Relaxed structures: P4/nmm BaHfN2(001) on Fd-3m Ge(110)

4 cells of BaHfN2(001) on 3 of Ge(110), with [110] along [001]; the film is strained by +2.9% and −3.0% in the plane and +0.4% along its normal. The learned potential PET-MAD placed the film on the substrate, for up to three pairs of terminations. DFT then relaxed up to 6 Å on each side of the interface, with the rest of the substrate held and the rest of the film rigid, and the same atoms of each slab alone.

The interface (24 Ba, 66 Ge, 6 H, 24 Hf and 48 N atoms), relaxed in r2SCAN+rVV10:
168
Lattice="0 5.658 0 -12.0024 0 0 0 0 60.48" pbc="T T F"
H -11.991 1.942 6.514
H -7.991 1.942 6.514
H -3.99 1.942 6.514
H -10.001 5.136 6.511
H -6 5.136 6.511
H -1.999 5.136 6.511
Ge -11.999 2.852 7.756
Ge -7.998 2.852 7.756
Ge -3.997 2.852 7.756
Ge -9.998 4.229 7.756
Ge -5.997 4.229 7.756
Ge -1.997 4.229 7.756
Ge -9.998 0.001 9.728
Ge -5.998 0.001 9.728
Ge -1.997 0.001 9.728
Ge -11.998 1.418 9.727
Ge -7.998 1.418 9.727
Ge -3.997 1.418 9.727
Ge -12.001 2.829 11.73
Ge -8 2.829 11.73
Ge -3.999 2.829 11.73
Ge -9.999 4.246 11.73
Ge -5.999 4.246 11.73
Ge -1.998 4.246 11.73
Ge -10.002 0 13.731
Ge -6.001 0 13.731
Ge -2 0 13.731
Ge -8.002 1.415 13.731
Ge -4.001 1.415 13.731
Ge 0 1.415 13.731
Ge -8.002 2.829 15.731
Ge -4.001 2.829 15.731
Ge 0 2.829 15.731
Ge -10.002 4.244 15.731
Ge -6.001 4.244 15.731
Ge -2 4.244 15.731
Ge -10.002 0 17.732
Ge -6.001 0 17.732
Ge -2 0 17.732
Ge -8.002 1.415 17.732
Ge -4.001 1.415 17.732
Ge 0 1.415 17.732
Ge -8.002 2.829 19.732
Ge -4.001 2.829 19.732
Ge 0 2.829 19.732
Ge -10.002 4.244 19.732
Ge -6.001 4.244 19.732
Ge -2 4.244 19.732
Ge -10.002 0 21.732
Ge -6.001 0 21.732
Ge -2 0 21.732
Ge -8.002 1.415 21.732
Ge -4.001 1.415 21.732
Ge 0 1.415 21.732
Ge -11.997 2.813 23.75
Ge -8.003 2.839 23.738
Ge -2.001 4.234 23.739
Ge -4.007 2.809 23.753
Ge -10.009 4.264 23.753
Ge -5.995 4.261 23.75
Ge -2.001 0.019 25.745
Ge -8.002 1.398 25.745
Ge -3.999 1.447 25.811
Ge -0.01 1.456 25.809
Ge -10 5.627 25.811
Ge -6.011 5.619 25.809
Ge -7.991 3.317 27.263
Ge -1.989 3.758 27.263
Ge -11.92 2.682 27.974
Ge -4.066 2.683 27.967
Ge -10.067 4.393 27.968
Ge -5.919 4.394 27.975
Ba -10.959 0.709 30.862
Ba -4.958 0.722 30.862
Ba -1.962 3.462 30.929
Ba -7.962 3.625 30.929
N -8.175 0.736 31.458
N -2.175 0.688 31.458
N -11.178 3.546 31.464
N -5.177 3.531 31.464
Hf -8.124 0.729 33.41
Hf -2.123 0.697 33.41
Hf -11.124 3.542 33.412
Hf -5.122 3.54 33.412
N -0.631 2.124 34.147
N -9.628 4.965 34.15
N -6.632 4.959 34.146
N -9.631 2.131 34.168
N -6.63 2.135 34.169
N -3.627 2.118 34.151
N -0.628 4.948 34.168
N -3.629 4.952 34.167
Hf -11.129 0.713 34.828
Hf -5.127 0.712 34.828
Hf -8.128 3.55 34.83
Hf -2.127 3.534 34.83
N -11.13 0.712 36.818
N -5.128 0.712 36.818
N -8.129 3.541 36.818
N -2.128 3.541 36.818
Ba -8.129 0.713 37.044
Ba -2.128 0.713 37.044
Ba -11.13 3.542 37.044
Ba -5.128 3.542 37.044
Ba -11.131 0.713 39.585
Ba -5.13 0.713 39.585
Ba -8.13 3.542 39.585
Ba -2.129 3.542 39.585
N -8.13 0.711 39.811
N -2.129 0.711 39.811
N -11.131 3.54 39.811
N -5.13 3.54 39.811
Hf -8.131 0.712 41.793
Hf -2.13 0.712 41.793
Hf -11.131 3.541 41.793
Hf -5.13 3.541 41.793
N -9.63 2.127 42.51
N -6.63 2.127 42.51
N -3.629 2.127 42.51
N -0.629 2.127 42.51
N -9.631 4.956 42.51
N -6.629 4.956 42.51
N -3.629 4.956 42.51
N -0.628 4.956 42.51
Hf -11.131 0.713 43.228
Hf -5.13 0.713 43.228
Hf -8.13 3.542 43.228
Hf -2.129 3.542 43.228
N -11.13 0.712 45.21
N -5.128 0.712 45.21
N -8.129 3.541 45.21
N -2.128 3.541 45.21
Ba -8.129 0.713 45.436
Ba -2.128 0.713 45.436
Ba -11.13 3.542 45.436
Ba -5.128 3.542 45.436
Ba -11.131 0.713 47.976
Ba -5.13 0.713 47.976
Ba -8.13 3.542 47.976
Ba -2.129 3.542 47.976
N -8.13 0.711 48.202
N -2.129 0.711 48.202
N -11.131 3.54 48.202
N -5.13 3.54 48.202
Hf -8.129 0.711 50.181
Hf -2.128 0.711 50.181
Hf -11.129 3.54 50.181
Hf -5.128 3.54 50.181
N -9.628 2.123 50.889
N -6.628 2.125 50.892
N -3.626 2.123 50.889
N -0.626 2.125 50.892
N -9.628 4.954 50.892
N -6.627 4.952 50.889
N -3.627 4.954 50.892
N -0.626 4.952 50.889
Hf -11.129 0.709 51.613
Hf -5.128 0.709 51.613
Hf -8.129 3.538 51.613
Hf -2.127 3.538 51.613
N -11.129 0.703 53.577
N -5.127 0.703 53.577
N -8.128 3.532 53.577
N -2.127 3.532 53.577
Ba -8.123 0.711 53.928
Ba -2.122 0.711 53.928
Ba -11.123 3.54 53.928
Ba -5.122 3.54 53.928

The strained slab of P4/nmm BaHfN2(001) alone (24 Ba, 24 Hf and 48 N atoms), relaxed in r2SCAN+rVV10:
96
Lattice="0 5.658 0 -12.0024 0 0 0 0 36" pbc="T T F"
Ba -10.957 0.714 6.65
Ba -4.956 0.713 6.651
Ba -7.956 3.544 6.65
Ba -1.955 3.543 6.65
N -8.179 0.717 6.954
N -2.178 0.718 6.954
N -11.18 3.547 6.954
N -5.179 3.548 6.954
Hf -8.118 0.717 8.918
Hf -2.117 0.717 8.918
Hf -11.119 3.546 8.918
Hf -5.118 3.546 8.918
N -9.627 2.128 9.636
N -6.626 2.135 9.636
N -3.625 2.128 9.637
N -0.625 2.135 9.636
N -9.627 4.964 9.637
N -6.626 4.957 9.637
N -3.625 4.964 9.636
N -0.625 4.957 9.637
Hf -11.128 0.717 10.349
Hf -5.127 0.717 10.349
Hf -8.128 3.546 10.349
Hf -2.126 3.546 10.349
N -11.132 0.717 12.323
N -5.13 0.717 12.323
N -8.131 3.546 12.323
N -2.13 3.546 12.323
Ba -8.131 0.718 12.549
Ba -2.13 0.718 12.549
Ba -11.132 3.547 12.549
Ba -5.13 3.547 12.549
Ba -11.133 0.718 15.09
Ba -5.132 0.718 15.09
Ba -8.132 3.547 15.09
Ba -2.131 3.547 15.09
N -8.133 0.716 15.316
N -2.131 0.716 15.316
N -11.133 3.545 15.316
N -5.132 3.545 15.316
Hf -8.133 0.717 17.298
Hf -2.132 0.717 17.298
Hf -11.133 3.546 17.298
Hf -5.132 3.546 17.298
N -9.632 2.131 18.016
N -6.632 2.132 18.015
N -3.631 2.131 18.016
N -0.631 2.132 18.015
N -9.633 4.961 18.015
N -6.631 4.96 18.016
N -3.631 4.961 18.015
N -0.63 4.96 18.016
Hf -11.133 0.718 18.733
Hf -5.132 0.718 18.733
Hf -8.132 3.547 18.733
Hf -2.131 3.547 18.733
N -11.132 0.717 20.715
N -5.13 0.717 20.715
N -8.131 3.546 20.715
N -2.13 3.546 20.715
Ba -8.131 0.718 20.941
Ba -2.13 0.718 20.941
Ba -11.132 3.547 20.941
Ba -5.13 3.547 20.941
Ba -11.133 0.718 23.482
Ba -5.132 0.718 23.482
Ba -8.132 3.547 23.482
Ba -2.131 3.547 23.482
N -8.133 0.716 23.708
N -2.131 0.716 23.708
N -11.133 3.545 23.708
N -5.132 3.545 23.708
Hf -8.131 0.715 25.687
Hf -2.13 0.715 25.687
Hf -11.131 3.544 25.687
Hf -5.13 3.544 25.687
N -9.63 2.128 26.395
N -6.63 2.129 26.397
N -3.628 2.128 26.395
N -0.628 2.129 26.397
N -9.63 4.958 26.397
N -6.629 4.957 26.395
N -3.629 4.958 26.397
N -0.628 4.957 26.395
Hf -11.131 0.714 27.119
Hf -5.13 0.714 27.119
Hf -8.13 3.543 27.119
Hf -2.129 3.543 27.119
N -11.131 0.707 29.082
N -5.129 0.707 29.082
N -8.13 3.536 29.082
N -2.129 3.536 29.082
Ba -8.125 0.716 29.433
Ba -2.124 0.716 29.433
Ba -11.125 3.545 29.433
Ba -5.124 3.545 29.433
